Relaxed structures from a DFT study of the etch step (*O)SiF3 + HF(g) + NH3(g) → *OH + NH3(g) + SiF4(g) (HF breaking the last Si-O back bond, with NH3 as the proton's relay; once the site has reacted with 1 HF) on α-quartz SiO2(0001) with 9.7 geminal silanols per nm²

They can include metastable forms and reference structures, such as a clean host or a free molecule. Learned potentials proposed many of the starting structures, and made any amorphous part.

A slab (F3H27O82Si35), relaxed in r2SCAN+rVV10 with the first 56 atoms held:
147
Lattice="12.8783 0 0 -6.4392 11.153 0 0 0 27.5" pbc="T T F"
O 4.898 0.035 6
H 0.004 0.703 6.009
O 0.299 1.628 6
H 8.283 2.296 6.009
O 8.578 3.221 6
H 3.683 3.89 6.009
O 3.978 4.815 6
H -0.916 5.483 6.009
O -0.621 6.408 6
H 7.363 7.076 6.009
O 7.658 8.001 6
H 2.764 8.669 6.009
O 3.058 9.595 6
H -1.836 10.263 6.009
H 6.634 0.006 6.192
H 2.035 1.599 6.192
H 10.314 3.192 6.192
H 5.714 4.786 6.192
H 1.115 6.379 6.192
H -3.484 7.972 6.192
H 4.794 9.565 6.192
O 7.541 0.274 6.441
O 2.942 1.867 6.441
O -1.658 3.46 6.441
O 6.621 5.053 6.441
O 2.022 6.647 6.441
O -2.578 8.24 6.441
O 5.701 9.833 6.441
Si 4.106 0.968 7.098
Si -0.493 2.562 7.098
Si 7.786 4.155 7.098
Si 3.187 5.748 7.098
Si -1.413 7.341 7.098
Si 6.866 8.935 7.098
Si 2.267 10.528 7.098
O 9.677 0.513 7.697
O 5.077 2.107 7.697
O 0.478 3.7 7.697
O 8.757 5.293 7.697
O 4.157 6.887 7.697
O -0.442 8.48 7.697
O -5.042 10.073 7.697
O -0.869 1.538 8.291
O 7.41 3.131 8.291
O 2.81 4.724 8.291
O -1.789 6.317 8.291
O 6.49 7.911 8.291
O 1.891 9.504 8.291
O -2.709 11.097 8.291
Si 10.744 0.739 8.89
Si 6.144 2.333 8.89
Si 1.545 3.926 8.89
Si -3.054 5.519 8.89
Si 5.225 7.113 8.89
Si 0.625 8.706 8.89
Si -3.974 10.299 8.89
O 6.626 0.912 9.481
O 2.049 2.524 9.514
O 10.297 4.107 9.499
O 5.705 5.695 9.48
O 1.086 7.29 9.506
O -3.482 8.889 9.484
O 4.798 10.469 9.463
O 10.05 1.57 10.085
O 5.479 3.164 10.102
O 0.856 4.766 10.09
O 9.141 6.385 10.093
O 4.5 7.933 10.071
O -0.067 9.538 10.088
O -4.655 11.139 10.086
Si 4.443 9.432 10.65
Si 1.741 1.471 10.703
Si 9.999 3.061 10.696
Si 5.435 4.663 10.693
Si 0.831 6.252 10.718
Si -3.739 7.88 10.721
Si -0.128 11.032 10.681
O 2.962 9.7 11.229
O 4.837 0.1 11.301
O 0.261 1.693 11.308
O 8.538 3.278 11.342
O 3.975 4.846 11.355
O -0.589 6.459 11.455
O 7.737 8.215 11.456
O -1.757 3.269 11.841
O 6.57 4.925 11.812
O 1.989 6.473 11.826
O -2.568 8.099 11.81
O 5.512 9.608 11.834
O 7.396 0.095 11.862
O 2.83 1.653 11.895
Si 2.314 10.582 12.419
Si 4.154 0.951 12.486
Si -0.446 2.579 12.46
Si 7.859 4.219 12.474
Si 3.276 5.767 12.483
Si 6.861 9.058 12.522
Si -1.33 7.392 12.553
O 9.792 0.554 12.915
O 0.619 3.668 12.984
O 8.954 5.28 12.992
O 4.339 6.845 13.013
O -5.201 10.382 13.038
O 5.202 2.036 13.05
O -0.298 8.498 13.129
H -5.81 11.038 13.412
O -0.824 1.625 13.716
O 2 9.649 13.7
O -2.631 11.131 13.736
O 7.387 3.358 13.751
O 2.822 4.881 13.762
O -1.833 6.57 13.844
O 6.478 8.143 13.789
Si 10.74 0.795 14.215
Si 6.184 2.427 14.284
Si 1.545 4.031 14.258
Si -2.99 5.529 14.307
Si 5.272 7.201 14.295
Si 0.78 8.786 14.303
F -3.691 8.842 14.56
O -2.074 4.267 14.785
O 4.958 10.635 14.849
O 1.486 7.482 14.946
Si -3.435 10.356 14.86
O 6.998 1.215 14.975
O 2.256 2.751 14.978
O 6.047 5.945 14.955
H 10.386 3.445 15.113
H 1.043 6.63 15.141
H 4.533 9.797 15.109
H 6.673 0.321 15.203
H -0.33 4.743 15.209
H 5.635 5.095 15.195
H 8.936 1.599 15.26
O 9.901 1.734 15.256
H 4.326 3.137 15.311
O 5.28 3.303 15.332
O 0.633 4.922 15.275
H 3.382 7.798 15.321
O 4.329 8.025 15.346
H 1.723 2.082 15.418
H 8.024 6.159 15.366
O 0.115 9.762 15.433
O 8.973 6.041 15.526
F -4.668 11.131 15.467
H -0.721 9.548 15.861
F -2.458 10.29 16.117

A slab (F4H31NO82Si35), relaxed in r2SCAN+rVV10 with the first 56 atoms held:
153
Lattice="12.8783 0 0 -6.4392 11.153 0 0 0 27.5" pbc="T T F"
O 4.898 0.035 6
H 0.004 0.703 6.009
O 0.299 1.628 6
H 8.283 2.296 6.009
O 8.578 3.221 6
H 3.683 3.89 6.009
O 3.978 4.815 6
H -0.916 5.483 6.009
O -0.621 6.408 6
H 7.363 7.076 6.009
O 7.658 8.001 6
H 2.764 8.669 6.009
O 3.058 9.595 6
H -1.836 10.263 6.009
H 6.634 0.006 6.192
H 2.035 1.599 6.192
H 10.314 3.192 6.192
H 5.714 4.786 6.192
H 1.115 6.379 6.192
H -3.484 7.972 6.192
H 4.794 9.565 6.192
O 7.541 0.274 6.441
O 2.942 1.867 6.441
O -1.658 3.46 6.441
O 6.621 5.053 6.441
O 2.022 6.647 6.441
O -2.578 8.24 6.441
O 5.701 9.833 6.441
Si 4.106 0.968 7.098
Si -0.493 2.562 7.098
Si 7.786 4.155 7.098
Si 3.187 5.748 7.098
Si -1.413 7.341 7.098
Si 6.866 8.935 7.098
Si 2.267 10.528 7.098
O 9.677 0.513 7.697
O 5.077 2.107 7.697
O 0.478 3.7 7.697
O 8.757 5.293 7.697
O 4.157 6.887 7.697
O -0.442 8.48 7.697
O -5.042 10.073 7.697
O -0.869 1.538 8.291
O 7.41 3.131 8.291
O 2.81 4.724 8.291
O -1.789 6.317 8.291
O 6.49 7.911 8.291
O 1.891 9.504 8.291
O -2.709 11.097 8.291
Si 10.744 0.739 8.89
Si 6.144 2.333 8.89
Si 1.545 3.926 8.89
Si -3.054 5.519 8.89
Si 5.225 7.113 8.89
Si 0.625 8.706 8.89
Si -3.974 10.299 8.89
O 6.619 0.912 9.483
O 2.046 2.525 9.518
O 10.31 4.102 9.474
O 5.708 5.698 9.49
O 1.095 7.298 9.515
O -3.486 8.886 9.485
O 4.793 10.471 9.474
O 10.047 1.567 10.082
O 5.471 3.164 10.098
O 0.851 4.768 10.081
O 9.144 6.377 10.096
O 4.498 7.933 10.069
O -0.079 9.546 10.084
O -4.644 11.144 10.092
Si 1.746 1.476 10.717
Si 10.001 3.063 10.672
Si 5.417 4.66 10.693
Si 0.822 6.248 10.715
Si -3.755 7.875 10.715
Si 4.438 9.428 10.656
Si -0.131 11.039 10.69
O 2.958 9.684 11.245
O 0.267 1.7 11.325
O 8.524 3.291 11.278
O 3.952 4.85 11.339
O 4.858 0.135 11.355
O -0.624 6.457 11.405
O 7.704 8.182 11.426
O -1.774 3.281 11.827
O 6.541 4.902 11.833
O 1.958 6.457 11.849
O -2.603 8.097 11.829
O 5.503 9.592 11.849
O 7.409 0.105 11.854
O 2.842 1.681 11.899
Si 7.859 4.199 12.435
Si 2.314 10.583 12.423
Si 4.174 1.024 12.519
Si -0.453 2.606 12.457
Si 3.244 5.73 12.495
Si -1.336 7.386 12.518
Si 6.864 9.042 12.509
O 9.798 0.545 12.917
O 0.572 3.744 12.949
O 8.943 5.279 12.946
O 4.309 6.814 13.03
O -5.132 10.299 13.027
O 5.208 2.13 13.08
O -0.269 8.464 13.073
H -5.631 10.901 13.598
O -0.867 1.699 13.726
O 7.461 3.316 13.723
O 1.969 9.666 13.712
O 3.839 0.07 13.79
O 2.805 4.826 13.757
O -1.828 6.556 13.816
O 6.486 8.108 13.781
Si 10.743 0.822 14.214
Si 6.234 2.438 14.307
Si 1.508 3.989 14.256
Si -3.044 5.587 14.268
Si 5.242 7.213 14.286
Si 0.768 8.758 14.278
O 4.979 10.668 14.85
O 6.981 1.149 14.94
O 1.972 2.613 14.924
O -2.301 4.329 14.948
O 5.907 5.904 15.005
O 1.468 7.485 14.976
H 10.19 3.444 15.115
H 1.068 6.589 15.101
F -3.121 9.056 15.112
H 4.542 9.837 15.104
Si -3.195 10.638 15.123
H 6.589 0.292 15.183
H 8.898 1.541 15.238
H 6.867 5.965 15.16
O 9.854 1.73 15.251
H 5.438 4.225 15.35
H -0.286 4.774 15.327
O 0.663 4.98 15.264
O 8.839 6.321 15.345
H -4.032 7.285 15.322
H 3.361 7.831 15.303
O 4.309 8.055 15.329
O 0.005 9.696 15.394
O 5.48 3.256 15.487
F -4.647 11.028 15.543
H 1.826 2.462 15.895
H -0.459 9.273 16.118
F -2.282 11.078 16.34
H 4.682 2.714 17.157
F 1.802 2.284 17.445
H 2.827 2.341 17.716
N 4.181 2.401 17.992
H 4.526 1.478 18.227
H 4.405 3.025 18.757

A slab (F4H31NO82Si35), relaxed in r2SCAN+rVV10 with the first 56 atoms held:
153
Lattice="12.8783 0 0 -6.4392 11.153 0 0 0 27.5" pbc="T T F"
O 4.898 0.035 6
H 0.004 0.703 6.009
O 0.299 1.628 6
H 8.283 2.296 6.009
O 8.578 3.221 6
H 3.683 3.89 6.009
O 3.978 4.815 6
H -0.916 5.483 6.009
O -0.621 6.408 6
H 7.363 7.076 6.009
O 7.658 8.001 6
H 2.764 8.669 6.009
O 3.058 9.595 6
H -1.836 10.263 6.009
H 6.634 0.006 6.192
H 2.035 1.599 6.192
H 10.314 3.192 6.192
H 5.714 4.786 6.192
H 1.115 6.379 6.192
H -3.484 7.972 6.192
H 4.794 9.565 6.192
O 7.541 0.274 6.441
O 2.942 1.867 6.441
O -1.658 3.46 6.441
O 6.621 5.053 6.441
O 2.022 6.647 6.441
O -2.578 8.24 6.441
O 5.701 9.833 6.441
Si 4.106 0.968 7.098
Si -0.493 2.562 7.098
Si 7.786 4.155 7.098
Si 3.187 5.748 7.098
Si -1.413 7.341 7.098
Si 6.866 8.935 7.098
Si 2.267 10.528 7.098
O 9.677 0.513 7.697
O 5.077 2.107 7.697
O 0.478 3.7 7.697
O 8.757 5.293 7.697
O 4.157 6.887 7.697
O -0.442 8.48 7.697
O -5.042 10.073 7.697
O -0.869 1.538 8.291
O 7.41 3.131 8.291
O 2.81 4.724 8.291
O -1.789 6.317 8.291
O 6.49 7.911 8.291
O 1.891 9.504 8.291
O -2.709 11.097 8.291
Si 10.744 0.739 8.89
Si 6.144 2.333 8.89
Si 1.545 3.926 8.89
Si -3.054 5.519 8.89
Si 5.225 7.113 8.89
Si 0.625 8.706 8.89
Si -3.974 10.299 8.89
O 6.637 0.917 9.486
O 2.039 2.517 9.497
O 10.305 4.106 9.488
O 5.738 5.693 9.454
O 1.085 7.295 9.522
O -3.487 8.895 9.502
O 4.798 10.472 9.479
O 10.043 1.565 10.079
O 5.456 3.156 10.089
O 0.856 4.759 10.089
O 9.135 6.386 10.09
O 4.534 7.93 10.093
O -0.081 9.542 10.077
O -4.659 11.149 10.095
Si 1.738 1.492 10.71
Si 9.98 3.059 10.678
Si 5.402 4.663 10.65
Si 0.809 6.241 10.72
Si -3.735 7.874 10.73
Si 4.46 9.433 10.667
Si -0.131 11.033 10.68
O 3.917 4.899 11.217
O 4.844 0.129 11.304
O 8.492 3.284 11.26
O 2.979 9.662 11.257
O 0.287 1.754 11.37
O -0.636 6.424 11.411
O 7.749 8.218 11.484
O -1.809 3.264 11.846
O 6.483 4.879 11.83
O -2.576 8.077 11.832
O 5.549 9.626 11.847
O 7.394 0.06 11.863
O 2.852 1.695 11.871
O 1.933 6.451 11.866
Si 7.808 4.176 12.422
Si 3.232 5.692 12.443
Si 2.299 10.537 12.436
Si 4.134 0.952 12.499
Si -0.487 2.626 12.507
Si -1.358 7.31 12.554
Si 6.849 9.007 12.558
O 9.765 0.515 12.93
O 8.853 5.286 12.93
O 4.285 6.755 13.038
O 0.463 3.8 13.066
O 5.173 1.987 13.16
O -0.311 8.381 13.16
O -5.21 10.307 13.21
H -5.83 11.003 13.494
O 2.852 4.662 13.616
O -2.749 11.058 13.648
O -0.879 1.621 13.718
O 7.413 3.263 13.69
O 1.967 9.591 13.705
O -1.884 6.45 13.811
O 6.447 8.041 13.78
Si 10.73 0.746 14.222
Si 6.243 2.347 14.327
Si 1.572 3.905 14.252
Si -3.091 5.462 14.258
Si 5.216 7.13 14.3
Si 0.769 8.701 14.318
F -3.772 8.72 14.481
Si -3.652 10.291 14.704
O 2.01 2.432 14.762
O 10.48 4.132 14.797
O 4.998 10.565 14.771
O 7.04 1.088 14.957
O 5.889 5.815 14.997
O 1.529 7.429 14.966
H 6.708 0.187 15.149
H 10.063 3.305 15.098
H 4.557 9.762 15.098
H 6.85 5.858 15.164
H 1.157 6.563 15.242
H 8.884 1.383 15.285
O 9.844 1.562 15.324
H 3.347 7.767 15.322
H 5.443 4.123 15.391
O 8.823 6.131 15.407
H 8.774 7.092 15.362
O 4.303 7.97 15.354
O 0.058 9.657 15.442
O 5.497 3.155 15.525
O 1.006 4.819 15.482
F -4.799 10.967 15.551
H 1.685 2.272 15.669
H -0.876 9.547 15.666
F -2.582 10.2 15.941
H 1.032 4.344 16.338
H 4.331 2.398 16.814
H 3.647 0.963 17.265
F 1.496 2.91 17.312
N 3.707 1.95 17.498
H 2.555 2.477 17.454
H 4.128 2.03 18.416

A slab (F4H31NO82Si35), relaxed in r2SCAN+rVV10 with the first 56 atoms held:
153
Lattice="12.8783 0 0 -6.4392 11.153 0 0 0 27.5" pbc="T T F"
O 4.898 0.035 6
H 0.004 0.703 6.009
O 0.299 1.628 6
H 8.283 2.296 6.009
O 8.578 3.221 6
H 3.683 3.89 6.009
O 3.978 4.815 6
H -0.916 5.483 6.009
O -0.621 6.408 6
H 7.363 7.076 6.009
O 7.658 8.001 6
H 2.764 8.669 6.009
O 3.058 9.595 6
H -1.836 10.263 6.009
H 6.634 0.006 6.192
H 2.035 1.599 6.192
H 10.314 3.192 6.192
H 5.714 4.786 6.192
H 1.115 6.379 6.192
H -3.484 7.972 6.192
H 4.794 9.565 6.192
O 7.541 0.274 6.441
O 2.942 1.867 6.441
O -1.658 3.46 6.441
O 6.621 5.053 6.441
O 2.022 6.647 6.441
O -2.578 8.24 6.441
O 5.701 9.833 6.441
Si 4.106 0.968 7.098
Si -0.493 2.562 7.098
Si 7.786 4.155 7.098
Si 3.187 5.748 7.098
Si -1.413 7.341 7.098
Si 6.866 8.935 7.098
Si 2.267 10.528 7.098
O 9.677 0.513 7.697
O 5.077 2.107 7.697
O 0.478 3.7 7.697
O 8.757 5.293 7.697
O 4.157 6.887 7.697
O -0.442 8.48 7.697
O -5.042 10.073 7.697
O -0.869 1.538 8.291
O 7.41 3.131 8.291
O 2.81 4.724 8.291
O -1.789 6.317 8.291
O 6.49 7.911 8.291
O 1.891 9.504 8.291
O -2.709 11.097 8.291
Si 10.744 0.739 8.89
Si 6.144 2.333 8.89
Si 1.545 3.926 8.89
Si -3.054 5.519 8.89
Si 5.225 7.113 8.89
Si 0.625 8.706 8.89
Si -3.974 10.299 8.89
O 6.615 0.913 9.496
O 2.047 2.521 9.508
O 10.294 4.108 9.506
O 5.72 5.705 9.494
O 1.078 7.283 9.488
O -3.482 8.889 9.484
O 4.802 10.467 9.451
O 10.065 1.57 10.094
O 5.474 3.17 10.095
O 0.863 4.762 10.095
O 9.135 6.384 10.091
O 4.497 7.937 10.068
O -0.064 9.534 10.091
O -4.662 11.137 10.083
Si 4.446 9.438 10.643
Si 1.733 1.47 10.698
Si 10.016 3.062 10.709
Si 5.438 4.664 10.697
Si 0.829 6.253 10.708
Si -3.744 7.879 10.718
Si -0.142 11.025 10.69
O 2.966 9.722 11.219
O 4.818 0.07 11.307
O 0.259 1.699 11.308
O 3.975 4.865 11.345
O 8.552 3.261 11.359
O -0.595 6.445 11.442
O 7.732 8.217 11.453
O -1.736 3.285 11.847
O 6.567 4.89 11.833
O 1.992 6.51 11.801
O -2.572 8.088 11.807
O 5.515 9.622 11.826
O 7.376 0.084 11.88
O 2.824 1.648 11.888
Si 2.308 10.581 12.416
Si 4.131 0.931 12.486
Si -0.431 2.582 12.476
Si 7.857 4.183 12.495
Si 3.277 5.802 12.462
Si -1.336 7.373 12.543
Si 6.864 9.072 12.515
O 9.751 0.571 12.941
O 5.199 2.013 13.022
O 0.651 3.644 13.017
O 8.942 5.242 13.031
O 4.348 6.881 12.981
O -5.183 10.389 13.023
O -0.297 8.475 13.113
H -5.77 11.044 13.432
O -0.841 1.615 13.708
O 2.813 4.939 13.742
O 2.005 9.628 13.686
O 7.381 3.292 13.761
O -1.835 6.551 13.834
O 6.477 8.172 13.792
O -2.647 11.138 13.756
Si 10.734 0.793 14.221
Si 6.105 2.455 14.285
Si 1.593 4.021 14.281
Si -2.98 5.512 14.326
Si 5.269 7.222 14.277
Si 0.777 8.773 14.284
F -3.645 8.811 14.518
O -2.055 4.264 14.818
O 4.932 10.623 14.844
O 6.041 5.964 14.934
Si -3.466 10.333 14.852
O 2.345 2.761 14.954
O 1.466 7.488 14.974
H 6.595 0.308 15.14
H 4.21 3.273 15.134
H 10.415 3.439 15.145
H 5.608 5.112 15.141
H 1.048 6.614 15.141
H 4.508 9.783 15.1
O 6.744 1.277 15.197
O 5.174 3.409 15.237
H 8.952 1.636 15.296
O 9.915 1.737 15.284
H -0.277 4.715 15.26
O 0.682 4.914 15.304
H 3.368 7.791 15.305
O 4.313 8.028 15.332
H 8.049 6.192 15.371
O 0.093 9.782 15.38
O 8.988 6.033 15.548
F -4.725 11.013 15.48
H -0.78 9.589 15.742
H 2.248 2.485 15.905
F -2.468 10.266 16.11
H 5.474 1.489 16.999
F 2.55 2.078 17.376
H 3.557 1.818 17.559
N 4.882 1.467 17.828
H 4.92 0.529 18.209
H 5.288 2.099 18.507

A slab (F4H31NO82Si35), relaxed in r2SCAN+rVV10 with the first 56 atoms held:
153
Lattice="12.8783 0 0 -6.4392 11.153 0 0 0 27.5" pbc="T T F"
O 4.898 0.035 6
H 0.004 0.703 6.009
O 0.299 1.628 6
H 8.283 2.296 6.009
O 8.578 3.221 6
H 3.683 3.89 6.009
O 3.978 4.815 6
H -0.916 5.483 6.009
O -0.621 6.408 6
H 7.363 7.076 6.009
O 7.658 8.001 6
H 2.764 8.669 6.009
O 3.058 9.595 6
H -1.836 10.263 6.009
H 6.634 0.006 6.192
H 2.035 1.599 6.192
H 10.314 3.192 6.192
H 5.714 4.786 6.192
H 1.115 6.379 6.192
H -3.484 7.972 6.192
H 4.794 9.565 6.192
O 7.541 0.274 6.441
O 2.942 1.867 6.441
O -1.658 3.46 6.441
O 6.621 5.053 6.441
O 2.022 6.647 6.441
O -2.578 8.24 6.441
O 5.701 9.833 6.441
Si 4.106 0.968 7.098
Si -0.493 2.562 7.098
Si 7.786 4.155 7.098
Si 3.187 5.748 7.098
Si -1.413 7.341 7.098
Si 6.866 8.935 7.098
Si 2.267 10.528 7.098
O 9.677 0.513 7.697
O 5.077 2.107 7.697
O 0.478 3.7 7.697
O 8.757 5.293 7.697
O 4.157 6.887 7.697
O -0.442 8.48 7.697
O -5.042 10.073 7.697
O -0.869 1.538 8.291
O 7.41 3.131 8.291
O 2.81 4.724 8.291
O -1.789 6.317 8.291
O 6.49 7.911 8.291
O 1.891 9.504 8.291
O -2.709 11.097 8.291
Si 10.744 0.739 8.89
Si 6.144 2.333 8.89
Si 1.545 3.926 8.89
Si -3.054 5.519 8.89
Si 5.225 7.113 8.89
Si 0.625 8.706 8.89
Si -3.974 10.299 8.89
O 6.724 0.921 9.409
O 10.289 4.1 9.482
O 5.673 5.685 9.49
O 1.072 7.296 9.525
O -3.484 8.886 9.484
O 4.8 10.48 9.491
O 2.047 2.535 9.555
O 10.026 1.561 10.072
O 5.46 3.143 10.105
O 0.813 4.761 10.058
O 9.152 6.381 10.105
O 4.551 7.953 10.096
O -0.077 9.559 10.069
O -4.653 11.137 10.098
Si -0.083 11.073 10.615
Si 1.729 1.47 10.74
Si 9.961 3.052 10.67
Si 5.369 4.644 10.691
Si 0.762 6.23 10.701
Si -3.767 7.879 10.71
Si 4.487 9.449 10.694
O 4.882 0.295 11.132
O 0.247 1.7 11.34
O 8.472 3.27 11.255
O 3.892 4.82 11.32
O 3.013 9.677 11.314
O -0.709 6.418 11.355
O 7.703 8.198 11.428
O 7.407 0.097 11.827
O -1.822 3.257 11.83
O 6.481 4.879 11.842
O -2.621 8.137 11.842
O 1.872 6.414 11.857
O 5.592 9.666 11.86
O 2.806 1.585 11.954
Si 7.783 4.132 12.435
Si 2.299 10.587 12.449
Si 4.171 0.882 12.463
Si -0.497 2.595 12.472
Si 3.16 5.676 12.485
Si -1.377 7.331 12.504
Si 6.844 8.956 12.572
H -2.589 9.916 12.904
O 9.75 0.571 12.953
O 0.491 3.769 12.951
O 8.866 5.195 12.977
O 4.199 6.769 13.033
O -0.284 8.389 13.028
O 5.086 1.916 13.276
O -5.133 10.022 13.42
O -2.469 10.724 13.428
O -0.91 1.705 13.747
O 7.35 3.215 13.678
O 6.392 7.911 13.705
O 1.896 9.688 13.731
O 2.737 4.782 13.756
O -1.918 6.526 13.792
Si 10.714 0.822 14.245
Si 1.397 4.03 14.277
Si -3.094 5.516 14.271
Si 5.12 7.131 14.303
Si 0.658 8.807 14.278
Si 6.188 2.34 14.394
O 4.93 10.645 14.846
O -2.269 4.285 14.905
Si -4.63 9.933 14.946
H -1.178 9.881 14.911
O 1.823 2.684 15.003
O 7.016 1.116 15.052
H 10.229 3.412 15.149
O 5.766 5.839 15.072
O 1.384 7.606 15.07
F -3.424 8.895 15.072
H 4.488 9.835 15.15
H 6.653 0.226 15.239
O 0.572 5.087 15.234
H 6.729 5.909 15.205
H 0.983 6.713 15.202
H 8.891 1.525 15.328
O 9.846 1.721 15.306
H -0.372 4.868 15.319
O 8.753 6.187 15.349
H 3.259 7.871 15.281
O 4.222 8.03 15.32
O -0.286 9.727 15.259
H 5.422 4.17 15.386
F 2.276 0.133 15.551
O 5.476 3.208 15.559
H -3.888 7.037 15.73
H 1.537 2.458 15.919
F 7.191 9.331 15.937
H 4.188 3.111 17.089
F 1.362 2.318 17.505
H 2.299 2.725 17.713
N 3.579 3.317 17.883
H 3.491 4.326 17.938
H 4.049 3.009 18.725

A slab (H28O82Si34), relaxed in r2SCAN+rVV10 with the first 56 atoms held:
144
Lattice="12.8783 0 0 -6.4392 11.153 0 0 0 27.5" pbc="T T F"
O 4.898 0.035 6
H 0.004 0.703 6.009
O 0.299 1.628 6
H 8.283 2.296 6.009
O 8.578 3.221 6
H 3.683 3.89 6.009
O 3.978 4.815 6
H -0.916 5.483 6.009
O -0.621 6.408 6
H 7.363 7.076 6.009
O 7.658 8.001 6
H 2.764 8.669 6.009
O 3.058 9.595 6
H -1.836 10.263 6.009
H 6.634 0.006 6.192
H 2.035 1.599 6.192
H 10.314 3.192 6.192
H 5.714 4.786 6.192
H 1.115 6.379 6.192
H -3.484 7.972 6.192
H 4.794 9.565 6.192
O 7.541 0.274 6.441
O 2.942 1.867 6.441
O -1.658 3.46 6.441
O 6.621 5.053 6.441
O 2.022 6.647 6.441
O -2.578 8.24 6.441
O 5.701 9.833 6.441
Si 4.106 0.968 7.098
Si -0.493 2.562 7.098
Si 7.786 4.155 7.098
Si 3.187 5.748 7.098
Si -1.413 7.341 7.098
Si 6.866 8.935 7.098
Si 2.267 10.528 7.098
O 9.677 0.513 7.697
O 5.077 2.107 7.697
O 0.478 3.7 7.697
O 8.757 5.293 7.697
O 4.157 6.887 7.697
O -0.442 8.48 7.697
O -5.042 10.073 7.697
O -0.869 1.538 8.291
O 7.41 3.131 8.291
O 2.81 4.724 8.291
O -1.789 6.317 8.291
O 6.49 7.911 8.291
O 1.891 9.504 8.291
O -2.709 11.097 8.291
Si 10.744 0.739 8.89
Si 6.144 2.333 8.89
Si 1.545 3.926 8.89
Si -3.054 5.519 8.89
Si 5.225 7.113 8.89
Si 0.625 8.706 8.89
Si -3.974 10.299 8.89
O 6.656 0.914 9.453
O 2.055 2.529 9.532
O 10.293 4.106 9.496
O 5.691 5.692 9.486
O 1.085 7.288 9.502
O -3.495 8.879 9.469
O 4.784 10.472 9.48
O 10.048 1.573 10.084
O 5.476 3.158 10.107
O 0.846 4.759 10.081
O 9.132 6.378 10.091
O 4.515 7.939 10.079
O -0.054 9.545 10.086
O -4.647 11.138 10.095
Si 1.761 1.471 10.725
Si 9.999 3.063 10.697
Si 5.42 4.657 10.697
Si 0.807 6.243 10.703
Si -3.755 7.876 10.705
Si 4.456 9.434 10.675
Si -0.1 11.046 10.662
O 4.865 0.137 11.254
O 0.285 1.703 11.342
O 2.986 9.679 11.298
O 8.541 3.283 11.351
O 3.961 4.842 11.366
O -0.643 6.423 11.39
O 7.724 8.203 11.446
O 7.429 0.125 11.835
O -1.751 3.277 11.832
O 6.554 4.916 11.819
O 1.948 6.457 11.83
O -2.589 8.112 11.794
O 5.548 9.629 11.84
O 2.851 1.62 11.92
Si 2.321 10.606 12.446
Si 4.171 0.886 12.507
Si -0.436 2.608 12.469
Si 7.849 4.218 12.478
Si 3.247 5.769 12.483
Si -1.334 7.387 12.489
Si 6.869 9.032 12.538
O 9.817 0.566 12.936
O 0.601 3.73 12.979
O 8.927 5.297 12.993
O 4.298 6.864 13.007
O -0.233 8.463 12.97
O 5.216 1.945 13.128
O -5.131 10.28 13.133
H -3.465 10.533 13.597
H -5.662 10.82 13.738
O -2.603 10.984 13.703
O -0.833 1.711 13.757
O 7.378 3.358 13.759
O 2.798 4.911 13.784
O -1.836 6.61 13.809
O 6.458 8.11 13.79
O 1.929 9.74 13.754
Si 10.759 0.839 14.234
Si 6.185 2.433 14.328
Si 1.488 4.11 14.277
Si -3.028 5.62 14.297
Si 5.219 7.213 14.299
Si 0.639 8.901 14.26
H -1.198 10.064 14.757
O -2.157 4.36 14.855
O 5.021 10.688 14.859
O 2.14 2.824 15.047
O 5.96 5.964 15
O 7.005 1.267 15.096
H 10.31 3.523 15.146
O 1.32 7.704 15.107
H 4.593 9.847 15.11
H -0.391 4.847 15.207
H 5.562 5.096 15.205
O -0.33 9.873 15.158
H 6.643 0.37 15.258
H 8.935 1.587 15.305
O 9.897 1.748 15.283
H 4.312 3.161 15.316
O 5.261 3.349 15.327
O 0.57 5.035 15.257
H 7.976 6.271 15.331
H 0.902 6.836 15.261
H 3.335 7.924 15.304
O 4.291 8.1 15.314
O 8.938 6.294 15.439
H 1.578 2.308 15.629
